Relaxed structures from a DFT study of an interstitial O2 molecule in amorphous In-Ga-Zn oxide (In:Ga:Zn = 1:1:4)

They can include metastable forms and reference structures, such as a clean host or a free molecule. Learned potentials proposed many of the starting structures, and made any amorphous part.

A periodic cell (Ga12In12O86Zn48, net moment 2 μB), relaxed in r2SCAN:
158
Lattice="12.5053 0 0 0 12.5053 0 0 0 12.5053" pbc="T T T"
O 0.432 7.899 0.049
O 1.23 1.827 0.299
Zn 11.115 7.287 0.294
Ga 3.691 5.199 0.629
In 7.793 5.45 0.559
O 9.917 5.695 0.564
Zn 3.511 8.502 0.571
O 5.368 11.052 0.555
O 5.455 8.047 0.777
Zn 6.687 9.634 0.766
O 10.667 12.36 0.79
O 9.192 10.089 0.941
O 1.777 5.261 1.045
O 6.026 2.803 1.132
Ga 7.506 1.739 1.229
In 10.934 1.881 1.347
O 10.194 9.532 1.35
O 0.53 11.155 1.299
Zn 1.267 3.436 1.397
Zn 0.853 9.284 1.357
Zn 1.485 0.354 1.62
O 9.004 2.708 1.672
O 3.32 0.629 2.097
O 2.368 8.287 2.14
O 11.883 3.6 2.203
In 5.121 12.155 2.22
Zn 10.701 5.121 2.291
Zn 1.168 6.63 2.292
O 11.71 6.816 2.283
O 4.3 5.26 2.422
O 7.084 5.882 2.424
Zn 5.914 4.115 2.548
Zn 5.476 7.006 2.459
O 7.114 9.685 2.647
O 7.035 0.582 2.658
O 12.418 0.928 2.795
In 11.571 11.498 2.98
O 12.124 9.37 3.33
O 1.983 3.239 3.357
Zn 8.827 3.208 3.615
Ga 11.052 7.858 3.655
O 9.22 8.009 3.686
O 9.636 11.162 3.735
Zn 2.991 1.582 3.766
O 9.606 4.963 3.898
Ga 8.507 9.706 3.88
Zn 8.624 0.267 4.017
In 0 2.803 4.026
O 6.936 3.332 3.979
Zn 3.084 4.772 3.967
Zn 8.184 6.31 3.987
Zn 2.971 8.132 3.99
O 9.942 1.698 4.089
O 4.925 7.908 4.104
O 5.088 11.393 4.133
O 1.845 6.399 4.212
Zn 5.836 9.621 4.169
Zn 6.22 1.517 4.274
O 4.533 2.243 4.7
Zn 0.645 9.655 4.981
O 2.432 0.263 5.147
O 11.406 6.88 5.175
O 2.585 9.597 5.226
Zn 3.602 11.259 5.327
O 12.235 11.383 5.266
O 6.908 5.835 5.448
O 7.442 9.935 5.416
Zn 5.876 4.06 5.469
O 12.275 4.422 5.49
O 7.394 0.656 5.589
O 4.179 5.15 5.581
Ga 0.605 6.218 5.601
Zn 10.332 4.972 5.731
O 12.359 1.773 5.806
Zn 5.169 6.913 5.808
Ga 0.829 0.213 6.006
Zn 10.408 1.701 5.971
O 0.676 8.213 6.351
O 9.942 9.286 6.378
Zn 4.142 1.935 6.53
Zn 10.676 11.082 6.492
O 9.425 3.253 6.734
In 6.63 11.561 6.673
Zn 11.267 8.001 6.838
O 4.762 10.632 6.932
O 2.398 2.934 6.969
O 9.507 6.209 7.044
O 9.768 0.233 7.067
O 5.989 2.894 7.055
Zn 0.449 3.332 7.068
Zn 3.046 4.742 7.101
Ga 7.676 6.082 7.111
Ga 8.377 8.998 7.241
O 1.273 5.691 7.311
O 6.976 7.797 7.253
In 2.414 8.834 7.294
In 7.853 1.849 7.42
O 4.201 7.739 7.358
O 1.016 0.239 7.807
O 4.008 0.853 8.119
O 7.374 10.24 8.157
Zn 2.211 1.592 8.424
In 5.595 9.042 8.435
O 11.333 10.809 8.36
O 6.855 0.3 8.534
O 7.024 5.15 8.514
Zn 3.811 11.494 8.464
Zn 10.16 3.541 8.563
O 11.991 3.006 8.694
Zn 5.561 3.897 8.675
O 2.286 10.363 8.72
O 11.757 7.521 8.759
O 3.864 4.853 8.918
Ga 0.775 6.461 8.94
Zn 10.035 6.623 8.907
In 10.334 0.179 9.091
O 9.072 8.363 9.089
Zn 0.572 11.433 9.111
Zn 3.837 6.755 9.16
O 9.097 1.968 9.261
O 2.105 7.725 9.268
Zn 5.294 0.967 9.612
O 9.872 5.009 9.83
O 5.202 10.77 9.818
In 10.947 9.407 9.856
Zn 7.35 11.177 9.901
O 5.244 7.71 10.014
O 2.054 2.366 10.147
Zn 7.892 5.233 10.146
O 6.01 2.698 10.168
Zn 2.663 4.2 10.311
O 12.006 0.323 10.424
O 1.029 5.33 10.374
O 9.326 11.342 10.352
Zn 1.887 9.307 10.47
In 0.055 2.334 10.622
Zn 7.888 2.19 10.739
O 0.172 10.235 10.754
Ga 8.418 8.38 10.898
O 4.115 0.409 11.138
O 7.526 6.827 11.392
O 7.375 9.752 11.445
O 10.168 8.321 11.476
Ga 4.407 11.125 11.489
O 8.089 3.968 11.622
Zn 10.117 4.333 11.649
Ga 5.518 7.041 11.675
O 3.066 9.904 11.847
Zn 2.946 1.706 11.873
Zn 5.519 3.394 11.875
Zn 1.451 6.447 11.891
O 11.12 2.806 11.966
O 3.537 3.669 12.047
O 3.458 6.736 12.029
O 7.778 0.848 12.144
Zn 12.162 11.652 12.058
Zn 9.218 12.116 12.084
O 5.641 5.331 12.435

A periodic cell (Ga12In12O86Zn48, net moment 2 μB), relaxed in HSE06:
158
Lattice="12.5053 0 0 0 12.5053 0 0 0 12.5053" pbc="T T T"
O 0.424 7.874 0.079
O 1.232 1.811 0.317
Zn 11.111 7.261 0.303
In 7.788 5.472 0.548
O 5.358 11.074 0.547
Ga 3.689 5.201 0.617
O 9.906 5.688 0.574
Zn 3.503 8.504 0.556
O 10.666 12.384 0.743
O 5.441 8.051 0.765
Zn 6.662 9.646 0.762
O 1.781 5.252 1.043
O 9.273 10.045 0.958
O 6.036 2.816 1.128
Ga 7.502 1.743 1.233
In 10.946 1.874 1.335
O 0.503 11.153 1.323
Zn 1.261 3.428 1.404
Zn 0.847 9.289 1.356
O 10.268 9.537 1.364
Zn 1.474 0.347 1.633
O 9.018 2.672 1.679
O 3.309 0.627 2.112
O 2.364 8.296 2.13
O 11.875 3.583 2.215
In 5.102 12.169 2.204
Zn 10.7 5.112 2.301
Zn 1.164 6.637 2.277
O 11.704 6.807 2.305
O 4.299 5.26 2.405
O 7.089 5.885 2.408
Zn 5.476 7.004 2.442
Zn 5.919 4.123 2.537
O 7.14 9.652 2.629
O 7.008 0.589 2.653
O 12.396 0.919 2.806
In 11.591 11.495 3.03
O 1.973 3.231 3.368
O 12.123 9.365 3.362
Zn 8.825 3.198 3.616
Ga 11.057 7.852 3.672
O 9.233 8.01 3.705
O 9.64 11.156 3.704
Zn 2.994 1.577 3.783
Zn 3.078 4.779 3.949
O 9.597 4.957 3.904
Ga 8.509 9.702 3.879
Zn 8.617 0.253 4.013
In 0 2.799 4.026
O 6.929 3.341 3.977
Zn 8.181 6.311 3.982
Zn 2.975 8.14 3.972
O 9.918 1.686 4.111
O 4.924 7.906 4.087
Zn 5.853 9.623 4.139
O 5.051 11.364 4.077
O 1.841 6.403 4.204
Zn 6.231 1.523 4.284
O 4.538 2.223 4.714
Zn 0.653 9.656 4.998
O 2.419 0.25 5.154
O 11.417 6.882 5.192
O 2.589 9.588 5.23
Zn 3.606 11.252 5.309
O 12.238 11.384 5.283
O 7.435 9.962 5.388
Zn 5.881 4.062 5.474
O 12.273 4.42 5.481
O 6.905 5.847 5.46
O 7.39 0.644 5.599
O 4.173 5.14 5.571
Ga 0.61 6.212 5.593
Zn 10.333 4.975 5.729
O 12.351 1.775 5.795
Zn 5.154 6.903 5.782
Ga 0.825 0.223 6.013
Zn 10.396 1.694 5.981
O 0.688 8.217 6.365
O 9.938 9.279 6.407
Zn 4.146 1.948 6.546
Zn 10.684 11.069 6.515
O 9.398 3.233 6.745
In 6.661 11.537 6.673
Zn 11.286 8.009 6.844
O 4.787 10.638 6.922
O 2.392 2.933 6.982
O 9.779 0.217 7.078
O 5.993 2.901 7.062
Zn 0.444 3.329 7.058
Zn 3.042 4.739 7.097
Ga 7.676 6.087 7.116
O 9.506 6.194 7.056
O 1.277 5.701 7.298
O 4.215 7.753 7.346
O 7.008 7.806 7.278
In 2.429 8.835 7.283
Ga 8.423 8.973 7.333
In 7.838 1.84 7.421
O 0.991 0.259 7.81
O 3.999 0.852 8.126
O 7.381 10.23 8.167
Zn 2.212 1.588 8.432
In 5.606 9.038 8.424
O 11.321 10.78 8.388
Zn 3.834 11.486 8.448
O 6.849 0.294 8.517
O 7.025 5.166 8.521
Zn 10.134 3.526 8.567
O 11.98 3.044 8.687
Zn 5.569 3.913 8.679
O 2.282 10.375 8.681
O 11.77 7.518 8.769
O 3.862 4.861 8.909
Ga 0.799 6.475 8.925
Zn 10.065 6.601 8.904
In 10.305 0.153 9.092
Zn 3.849 6.763 9.147
O 9.102 8.351 9.117
Zn 0.556 11.438 9.098
O 2.12 7.741 9.246
O 9.085 1.949 9.261
Zn 5.291 0.976 9.605
O 9.859 5.001 9.838
O 5.195 10.762 9.814
In 10.987 9.376 9.877
Zn 7.337 11.165 9.91
O 5.251 7.715 10.006
O 2.017 2.373 10.15
O 6.003 2.705 10.166
Zn 7.892 5.248 10.154
Zn 2.656 4.199 10.3
O 11.977 0.329 10.401
O 1.044 5.356 10.358
Zn 1.916 9.343 10.432
O 9.303 11.353 10.355
In 0.02 2.329 10.582
Zn 7.873 2.204 10.735
O 0.186 10.241 10.759
Ga 8.432 8.392 10.917
O 4.1 0.412 11.127
O 7.533 6.841 11.396
O 10.179 8.331 11.492
O 7.38 9.747 11.453
Ga 4.405 11.137 11.481
O 8.08 3.978 11.634
Zn 10.103 4.322 11.659
Ga 5.517 7.053 11.668
O 3.072 9.913 11.835
Zn 2.925 1.714 11.861
Zn 5.52 3.406 11.877
Zn 1.455 6.443 11.893
O 11.159 2.831 11.976
O 3.54 3.676 12.034
O 3.457 6.736 12.023
O 7.749 0.868 12.143
Zn 12.152 11.662 12.055
Zn 9.206 12.173 12.06
O 5.644 5.348 12.423

A periodic cell (Ga12In12O86Zn48, charge -1, net moment 1 μB), relaxed in r2SCAN:
158
Lattice="12.5053 0 0 0 12.5053 0 0 0 12.5053" pbc="T T T"
O 0.464 7.847 0.081
O 1.224 1.862 0.368
Zn 11.043 7.522 0.464
Ga 3.683 5.194 0.629
In 7.796 5.457 0.572
O 9.892 5.751 0.612
Zn 3.646 8.455 0.555
O 5.282 10.952 0.582
O 10.674 12.366 0.715
O 5.54 7.999 0.753
Zn 1.203 9.457 0.821
Zn 6.748 9.628 0.75
O 9.185 9.934 0.772
O 1.775 5.292 1.048
O 6.061 2.773 1.137
O 0.602 11.201 1.144
Ga 7.52 1.671 1.252
In 10.962 1.878 1.254
O 10.34 9.602 1.339
Zn 1.237 3.484 1.449
Zn 1.472 0.387 1.683
O 9.027 2.613 1.71
O 2.415 8.384 2.061
O 3.324 0.57 2.172
O 11.843 3.593 2.198
Zn 1.121 6.818 2.154
Zn 10.716 5.157 2.313
O 11.669 6.874 2.313
In 5.136 12.085 2.253
O 4.296 5.232 2.415
O 7.069 5.86 2.441
Zn 5.473 6.983 2.461
Zn 5.916 4.087 2.551
O 7.043 9.751 2.642
In 11.42 11.337 2.594
O 7.029 0.544 2.684
O 12.322 0.834 2.765
O 1.913 3.209 3.395
O 12.026 9.442 3.45
Zn 8.838 3.228 3.615
Ga 10.995 7.927 3.679
O 9.156 8.042 3.714
O 9.608 11.212 3.703
Zn 2.99 1.603 3.791
Ga 8.474 9.763 3.823
Zn 3.002 4.794 3.923
O 9.584 4.991 3.899
Zn 2.936 8.165 3.925
In 12.374 2.697 4.01
O 6.946 3.313 3.982
Zn 8.161 6.331 4.005
Zn 8.725 0.337 4.11
O 1.812 6.44 4.131
O 4.899 7.902 4.082
O 10.004 1.805 4.214
Zn 5.822 9.604 4.203
O 5.109 11.401 4.199
Zn 6.235 1.491 4.271
O 4.559 2.253 4.702
Zn 0.632 9.72 4.986
O 11.365 6.897 5.178
O 2.59 9.61 5.193
O 2.502 0.337 5.273
Zn 3.589 11.268 5.338
O 12.246 4.424 5.431
O 7.443 9.941 5.408
Zn 5.84 4.021 5.458
O 4.145 5.139 5.531
O 6.874 5.813 5.461
Ga 0.583 6.227 5.531
O 12.313 11.382 5.497
O 7.411 0.664 5.615
Zn 10.327 5.003 5.725
Zn 5.142 6.885 5.771
O 12.392 1.782 5.862
Ga 0.872 0.233 6.106
Zn 10.451 1.733 6.108
O 0.699 8.182 6.307
O 9.951 9.309 6.413
Zn 4.11 1.884 6.512
Zn 10.696 11.104 6.529
In 6.627 11.548 6.654
O 9.39 3.262 6.791
Zn 11.298 8.038 6.824
O 4.758 10.617 6.949
O 2.425 2.941 6.996
Zn 0.482 3.395 7.021
O 9.745 0.242 7.126
O 5.987 2.875 7.066
Zn 3.064 4.748 7.081
Ga 7.642 6.071 7.124
O 9.47 6.191 7.053
O 6.971 7.798 7.248
In 2.429 8.811 7.234
Ga 8.381 8.99 7.247
O 1.264 5.663 7.255
O 4.209 7.716 7.333
In 7.849 1.837 7.461
O 1.081 0.294 7.906
O 4.041 0.852 8.15
O 7.357 10.236 8.152
In 5.588 9.041 8.429
O 11.325 10.828 8.407
Zn 2.272 1.647 8.476
O 6.986 5.165 8.548
Zn 3.78 11.497 8.455
O 6.865 0.27 8.575
O 12 3.107 8.65
Zn 10.143 3.562 8.589
Zn 5.573 3.851 8.694
O 11.769 7.515 8.729
O 2.268 10.334 8.664
O 3.879 4.833 8.908
Ga 0.772 6.434 8.887
Zn 10.032 6.644 8.896
Zn 3.853 6.733 9.13
O 9.06 8.371 9.075
Zn 0.567 11.441 9.105
In 10.28 0.154 9.164
O 2.115 7.689 9.219
O 9.103 1.97 9.31
Zn 5.302 0.932 9.661
O 9.878 5.037 9.843
O 5.11 10.749 9.835
In 10.943 9.407 9.864
Zn 7.364 11.17 9.891
O 5.223 7.713 10.007
O 2.052 2.386 10.197
O 6.044 2.661 10.196
Zn 7.905 5.189 10.155
Zn 2.697 4.207 10.323
O 1.041 5.31 10.33
O 12.007 0.381 10.394
Zn 1.906 9.282 10.369
O 9.346 11.269 10.403
In 0.033 2.404 10.546
O 0.199 10.223 10.749
Zn 7.934 2.143 10.83
Ga 8.428 8.386 10.901
O 4.083 0.401 11.187
O 7.537 6.819 11.373
O 10.192 8.221 11.4
O 7.325 9.743 11.385
Ga 4.345 11.107 11.511
O 8.127 3.953 11.65
Ga 5.562 7.002 11.639
Zn 10.156 4.444 11.683
Zn 1.447 6.416 11.846
Zn 2.911 1.709 11.921
O 11.149 2.891 11.931
Zn 5.537 3.37 11.893
O 2.964 9.865 11.882
O 3.478 6.715 12.006
Zn 12.152 11.727 11.976
O 3.557 3.661 12.057
O 7.806 0.747 12.185
Zn 9.078 11.781 12.261
O 5.661 5.306 12.426

A periodic cell (Ga12In12O86Zn48, charge -1, net moment 1 μB), relaxed in HSE06:
158
Lattice="12.5053 0 0 0 12.5053 0 0 0 12.5053" pbc="T T T"
O 0.46 7.834 0.086
O 1.236 1.847 0.394
Zn 11.048 7.497 0.463
Zn 3.631 8.45 0.535
Ga 3.685 5.193 0.616
In 7.8 5.471 0.562
O 9.891 5.742 0.617
O 5.279 10.977 0.577
O 5.522 8 0.74
Zn 6.721 9.632 0.747
O 10.682 12.382 0.711
Zn 1.192 9.454 0.817
O 9.211 9.948 0.769
O 1.78 5.282 1.045
O 6.074 2.782 1.13
O 0.589 11.195 1.143
Ga 7.518 1.671 1.26
In 10.97 1.881 1.256
O 10.336 9.621 1.331
Zn 1.235 3.474 1.461
Zn 1.463 0.377 1.694
O 9.038 2.584 1.722
O 2.408 8.386 2.048
Zn 1.125 6.814 2.147
O 3.309 0.564 2.198
O 11.84 3.583 2.217
In 5.112 12.101 2.24
Zn 10.721 5.157 2.32
O 11.671 6.877 2.325
O 4.297 5.228 2.397
O 7.077 5.862 2.423
Zn 5.475 6.979 2.444
Zn 5.924 4.091 2.538
O 7.063 9.703 2.631
In 11.409 11.342 2.577
O 6.995 0.548 2.677
O 12.303 0.827 2.772
O 1.906 3.201 3.409
O 12.013 9.461 3.461
Zn 8.837 3.221 3.622
Ga 11.003 7.936 3.682
O 9.17 8.042 3.729
O 9.601 11.208 3.676
Zn 2.991 1.598 3.817
Ga 8.475 9.757 3.821
Zn 3.003 4.796 3.91
O 9.579 4.989 3.9
Zn 2.942 8.174 3.908
In 12.377 2.69 4.013
O 6.94 3.318 3.979
Zn 8.159 6.33 3.997
Zn 8.725 0.323 4.124
O 1.815 6.442 4.126
O 4.898 7.895 4.067
O 5.075 11.371 4.148
O 9.988 1.797 4.233
Zn 5.833 9.602 4.178
Zn 6.243 1.493 4.28
O 4.563 2.236 4.719
Zn 0.635 9.735 4.988
O 11.382 6.908 5.18
O 2.591 9.607 5.188
O 2.494 0.329 5.297
Zn 3.591 11.266 5.323
O 12.249 4.43 5.427
O 7.436 9.957 5.387
Zn 5.846 4.016 5.466
O 4.144 5.127 5.527
O 6.875 5.819 5.47
Ga 0.593 6.232 5.526
O 12.325 11.376 5.549
O 7.403 0.646 5.626
Zn 10.344 5.032 5.708
Zn 5.132 6.872 5.749
O 12.384 1.786 5.854
Ga 0.869 0.244 6.127
Zn 10.441 1.732 6.12
O 0.713 8.187 6.308
O 9.948 9.303 6.436
Zn 4.112 1.898 6.533
Zn 10.699 11.095 6.552
In 6.652 11.523 6.658
O 9.351 3.234 6.805
Zn 11.319 8.052 6.824
O 4.781 10.62 6.941
O 2.416 2.942 7.015
Zn 0.476 3.395 7.015
O 9.75 0.23 7.137
O 5.989 2.875 7.077
Zn 3.06 4.745 7.08
Ga 7.648 6.068 7.126
O 9.476 6.174 7.061
O 1.27 5.678 7.245
In 2.442 8.818 7.217
O 4.219 7.731 7.319
O 7 7.797 7.269
Ga 8.415 8.967 7.315
In 7.835 1.821 7.465
O 1.042 0.328 7.925
O 4.031 0.851 8.163
O 7.361 10.22 8.159
In 5.598 9.031 8.418
O 11.305 10.807 8.437
Zn 3.807 11.487 8.446
Zn 2.274 1.643 8.492
O 6.86 0.258 8.563
O 11.979 3.139 8.64
Zn 10.11 3.552 8.588
O 6.998 5.171 8.552
O 2.264 10.349 8.622
Zn 5.584 3.866 8.7
O 11.781 7.518 8.731
O 3.88 4.84 8.903
Ga 0.794 6.455 8.872
Zn 10.06 6.628 8.894
Zn 3.86 6.742 9.117
O 9.084 8.358 9.099
Zn 0.549 11.439 9.085
In 10.249 0.13 9.168
O 2.129 7.711 9.196
O 9.095 1.949 9.317
Zn 5.302 0.941 9.657
O 9.869 5.033 9.848
O 5.107 10.736 9.834
In 10.972 9.385 9.882
Zn 7.352 11.153 9.898
O 5.238 7.708 9.995
O 2.009 2.398 10.204
O 6.045 2.664 10.197
Zn 7.908 5.204 10.165
Zn 2.686 4.208 10.311
O 1.057 5.34 10.311
Zn 1.93 9.315 10.337
O 11.967 0.386 10.388
O 9.324 11.271 10.41
In 12.498 2.396 10.504
O 0.212 10.228 10.744
Zn 7.927 2.147 10.834
Ga 8.44 8.393 10.915
O 4.068 0.4 11.179
O 7.546 6.827 11.382
O 10.2 8.233 11.412
O 7.317 9.726 11.386
Ga 4.345 11.115 11.507
Ga 5.568 7.011 11.632
O 8.126 3.96 11.661
Zn 10.15 4.429 11.687
Zn 2.893 1.721 11.907
O 11.194 2.911 11.95
Zn 5.541 3.382 11.893
Zn 1.451 6.41 11.851
O 2.971 9.871 11.869
O 3.563 3.668 12.041
O 3.478 6.71 11.997
Zn 12.157 11.737 11.97
O 7.798 0.758 12.194
Zn 9.087 11.813 12.257
O 5.669 5.32 12.415

A periodic cell (Ga12In12O86Zn48, charge -2), relaxed in r2SCAN:
158
Lattice="12.5053 0 0 0 12.5053 0 0 0 12.5053" pbc="T T T"
O 0.412 7.766 0.143
O 1.137 1.829 0.411
Zn 10.971 7.464 0.529
Zn 3.611 8.381 0.54
O 5.225 10.943 0.527
In 7.693 5.212 0.628
O 10.668 12.338 0.631
Ga 3.676 5.192 0.663
O 9.805 5.678 0.68
O 5.53 8.106 0.661
Zn 6.774 9.761 0.656
O 8.747 10.112 0.7
Zn 1.168 9.409 0.79
O 6.463 3.19 1.082
O 1.73 5.251 1.062
O 0.513 11.126 1.143
Ga 7.535 1.686 1.248
In 11.03 1.838 1.185
Zn 1.233 3.453 1.522
Zn 1.338 0.324 1.722
O 9.111 2.421 1.828
O 9.664 9.745 1.796
Zn 1.068 6.8 2.141
O 2.386 8.364 2.055
O 3.178 0.59 2.17
O 11.825 3.552 2.21
In 4.939 12.059 2.182
Zn 10.687 5.1 2.343
O 11.594 6.854 2.348
O 4.192 5.004 2.425
O 6.699 0.608 2.483
O 7.045 5.944 2.46
Zn 6.021 7.576 2.487
In 11.229 11.262 2.506
Zn 5.887 4.199 2.693
O 6.91 9.432 2.683
O 12.202 0.755 2.777
O 1.835 3.144 3.463
O 11.912 9.423 3.469
Ga 8.544 9.773 3.527
Zn 8.868 3.127 3.674
Ga 10.921 7.888 3.732
Zn 2.991 1.613 3.829
Zn 2.958 4.746 3.924
O 9.561 4.936 3.927
O 9.094 8.01 3.919
Zn 2.995 8.082 3.877
O 9.601 11.287 3.902
In 12.271 2.606 4.04
O 6.973 3.288 3.996
Zn 8.147 6.263 4.053
O 1.79 6.402 4.117
O 4.94 7.929 4.125
O 5.059 11.41 4.135
Zn 6.295 1.427 4.191
Zn 5.823 9.664 4.354
O 10.145 1.939 4.497
O 4.61 2.213 4.707
Zn 9.143 0.313 4.864
Zn 0.636 9.652 4.92
O 2.588 9.539 5.149
O 11.352 6.844 5.199
O 2.587 0.337 5.333
O 7.491 10.076 5.345
Zn 3.564 11.203 5.299
Zn 5.814 3.96 5.467
O 12.227 4.387 5.453
O 4.125 5.113 5.535
O 6.861 5.741 5.505
Ga 0.577 6.188 5.529
O 12.453 11.318 5.587
O 7.392 0.727 5.689
Zn 10.32 4.996 5.74
Zn 5.142 6.846 5.757
O 0.022 1.759 5.924
Ga 0.965 0.2 6.175
O 0.698 8.115 6.283
Zn 10.665 1.957 6.439
Zn 4.111 1.836 6.502
O 10.003 9.3 6.454
Zn 10.803 11.053 6.523
In 6.552 11.632 6.718
Zn 11.291 7.978 6.847
Ga 8.262 9.119 6.835
O 9.346 3.331 6.895
O 4.75 10.593 6.897
O 9.821 0.257 7.01
Zn 0.572 3.427 7.024
O 2.491 2.937 7.062
O 5.957 2.903 7.128
Zn 3.112 4.753 7.123
Ga 7.651 6.088 7.138
O 9.477 6.197 7.066
O 6.989 7.827 7.15
In 2.437 8.734 7.193
O 1.255 5.602 7.273
O 4.236 7.687 7.354
In 7.806 1.915 7.508
O 1.213 0.257 7.972
O 4.095 0.801 8.144
O 7.381 10.231 8.064
O 11.322 10.856 8.418
Zn 3.691 11.457 8.385
Zn 2.361 1.65 8.537
O 11.927 2.983 8.547
In 5.643 9.02 8.458
O 6.885 0.267 8.622
O 7.013 5.209 8.592
O 2.218 10.254 8.603
Zn 10.108 3.634 8.68
O 11.782 7.511 8.744
Zn 5.594 3.895 8.76
Ga 0.751 6.396 8.901
Zn 9.991 6.721 8.894
O 3.878 4.826 8.965
In 10.282 0.15 9.124
Zn 0.569 11.41 9.11
Zn 3.847 6.726 9.183
O 2.106 7.632 9.218
O 9.074 8.378 9.224
O 9.114 1.952 9.292
Zn 5.284 0.887 9.707
O 4.979 10.713 9.758
Zn 7.45 11.139 9.818
O 9.974 5.119 9.876
In 10.879 9.426 9.881
O 5.269 7.662 9.992
O 2.028 2.391 10.233
O 6.01 2.635 10.219
Zn 7.976 5.332 10.179
O 0.998 5.246 10.331
Zn 1.884 9.235 10.329
O 12.009 0.368 10.37
Zn 2.704 4.203 10.389
O 9.368 11.286 10.382
In 0 2.397 10.485
O 0.187 10.184 10.729
Zn 7.928 2.157 10.808
Ga 8.456 8.43 11.021
O 4.014 0.368 11.2
O 7.176 9.712 11.174
O 8.193 3.958 11.533
O 7.603 6.825 11.486
Ga 4.282 11.052 11.456
Ga 5.67 7.045 11.64
O 10.207 8.388 11.592
Zn 10.176 4.48 11.713
O 11.126 2.885 11.875
Zn 5.515 3.399 11.896
Zn 1.397 6.354 11.866
O 2.907 9.816 11.866
Zn 12.125 11.678 11.937
Zn 2.834 1.674 11.966
O 3.394 6.677 12.005
O 3.556 3.606 12.113
O 7.771 0.793 12.158
Zn 9.025 11.801 12.247
O 5.608 5.35 12.368

A periodic cell (Ga12In12O86Zn48, charge -2), relaxed in HSE06:
158
Lattice="12.5053 0 0 0 12.5053 0 0 0 12.5053" pbc="T T T"
O 0.413 7.757 0.142
O 1.163 1.806 0.441
Zn 10.98 7.441 0.515
Zn 3.605 8.376 0.522
O 5.227 10.959 0.527
In 7.703 5.221 0.617
O 10.672 12.352 0.634
Ga 3.675 5.184 0.654
O 9.813 5.669 0.672
O 5.524 8.108 0.658
Zn 6.77 9.765 0.662
O 8.741 10.149 0.729
Zn 1.162 9.403 0.799
O 6.486 3.204 1.071
O 1.734 5.238 1.06
O 0.491 11.116 1.142
In 11.03 1.839 1.189
Ga 7.535 1.692 1.253
Zn 1.232 3.438 1.534
Zn 1.328 0.306 1.733
O 9.117 2.4 1.838
O 9.636 9.785 1.794
O 2.386 8.361 2.045
Zn 1.075 6.79 2.136
O 3.162 0.543 2.222
O 11.822 3.54 2.222
In 4.932 12.063 2.178
Zn 10.697 5.102 2.34
O 4.193 4.986 2.411
O 7.057 5.948 2.443
O 11.599 6.858 2.352
O 6.665 0.634 2.476
Zn 6.021 7.575 2.48
In 11.214 11.269 2.5
Zn 5.902 4.204 2.674
O 6.923 9.416 2.689
O 12.183 0.749 2.78
O 1.828 3.133 3.478
O 11.908 9.44 3.473
Ga 8.552 9.772 3.525
Zn 8.867 3.13 3.678
Ga 10.933 7.897 3.73
Zn 2.989 1.604 3.849
Zn 2.963 4.741 3.915
O 9.563 4.939 3.92
O 9.11 8.016 3.913
Zn 2.999 8.091 3.867
O 9.602 11.286 3.907
In 12.264 2.598 4.04
O 6.967 3.29 3.998
Zn 8.151 6.264 4.044
O 1.798 6.402 4.115
O 4.941 7.923 4.119
O 5.048 11.385 4.107
Zn 6.291 1.43 4.202
Zn 5.834 9.66 4.347
O 10.142 1.941 4.504
O 4.608 2.203 4.724
Zn 9.146 0.313 4.871
Zn 0.642 9.669 4.92
O 2.594 9.543 5.145
O 11.371 6.859 5.198
Zn 3.57 11.209 5.288
O 2.585 0.337 5.373
O 12.232 4.395 5.448
O 7.492 10.071 5.353
Zn 5.819 3.954 5.477
O 4.127 5.105 5.538
O 6.867 5.747 5.507
Ga 0.589 6.194 5.524
O 12.466 11.316 5.623
O 7.386 0.709 5.699
Zn 10.339 5.019 5.719
Zn 5.139 6.836 5.746
O 0.014 1.764 5.914
Ga 0.958 0.213 6.195
O 0.718 8.124 6.282
Zn 10.655 1.953 6.443
Zn 4.092 1.841 6.517
O 10.002 9.292 6.464
Zn 10.806 11.044 6.534
In 6.569 11.617 6.728
Zn 11.315 7.995 6.844
Ga 8.262 9.114 6.827
O 9.309 3.302 6.897
O 4.768 10.604 6.889
O 9.829 0.244 7.013
Zn 0.564 3.43 7.013
O 2.479 2.94 7.086
O 5.957 2.9 7.14
Zn 3.106 4.75 7.124
Ga 7.661 6.08 7.136
O 9.483 6.175 7.064
O 7.009 7.818 7.162
In 2.45 8.75 7.183
O 1.261 5.618 7.262
O 4.243 7.709 7.349
In 7.79 1.903 7.509
O 1.152 0.294 7.993
O 7.379 10.211 8.066
O 4.076 0.801 8.162
O 11.295 10.839 8.436
Zn 3.726 11.444 8.388
O 11.903 3.004 8.532
In 5.656 9.001 8.456
O 6.878 0.256 8.609
Zn 2.352 1.641 8.552
O 7.026 5.212 8.592
O 2.215 10.275 8.573
Zn 10.074 3.628 8.668
O 11.793 7.516 8.74
Zn 5.602 3.908 8.762
Ga 0.772 6.419 8.885
Zn 10.016 6.711 8.879
O 3.879 4.836 8.961
In 10.251 0.127 9.121
Zn 0.545 11.405 9.092
Zn 3.85 6.738 9.18
O 2.118 7.658 9.199
O 9.096 8.359 9.249
O 9.103 1.931 9.289
Zn 5.282 0.901 9.703
O 4.987 10.689 9.764
Zn 7.437 11.112 9.823
O 9.962 5.114 9.87
In 10.881 9.414 9.893
O 5.285 7.651 9.989
O 1.983 2.401 10.238
O 6.013 2.64 10.219
Zn 7.978 5.34 10.185
O 1.014 5.279 10.311
Zn 1.892 9.266 10.308
O 11.962 0.369 10.364
In 12.464 2.379 10.439
Zn 2.691 4.203 10.374
O 9.346 11.286 10.385
O 0.184 10.187 10.718
Zn 7.925 2.158 10.809
Ga 8.465 8.429 11.029
O 4.006 0.362 11.192
O 7.177 9.691 11.185
O 8.197 3.96 11.537
O 7.613 6.827 11.495
Ga 4.287 11.054 11.457
Ga 5.684 7.053 11.642
O 10.206 8.423 11.617
Zn 10.176 4.462 11.702
Zn 2.821 1.683 11.946
O 11.177 2.901 11.895
Zn 5.523 3.414 11.896
Zn 1.403 6.346 11.871
O 2.913 9.82 11.856
Zn 12.119 11.68 11.933
O 3.398 6.668 12.007
O 3.565 3.61 12.092
O 7.773 0.804 12.167
Zn 9.031 11.817 12.247
O 5.62 5.36 12.364
